Relaxed structures from a DFT study of TiBr3 (R-3)

They can include metastable forms and reference structures, such as a clean host or a free molecule. Learned potentials proposed many of the starting structures, and made any amorphous part.

A crystal (TiBr3), relaxed in rev-vdW-DF2:
{"group": "R-3", "cell": {"a": 6.291, "c": 18.763}, "sites": [["Br", "18f", 0.0003, 0.6597, 0.9192], ["Ti", "6c", 0, 0, 0.3334]]}

A crystal (TiBr3, net moment 2 μB), relaxed in rev-vdW-DF2:
{"group": "R-3", "cell": {"a": 6.347, "c": 18.733}, "sites": [["Br", "18f", 0.0003, 0.3413, 0.9197], ["Ti", "6c", 0, 0, 0.3334]]}

A crystal (TiBr3), relaxed in rev-vdW-DF2:
{"group": "P-1", "cell": {"a": 6.258, "b": 6.271, "c": 7.239, "alpha": 89.7, "beta": 64.59, "gamma": 61.23}, "sites": [["Br", "2i", 0.0045, 0.5754, 0.2265], ["Br", "2i", 0.3343, 0.7561, 0.7355], ["Br", "2i", 0.3454, 0.9222, 0.2282], ["Ti", "2i", 0.1413, 0.1414, 0.9996]]}
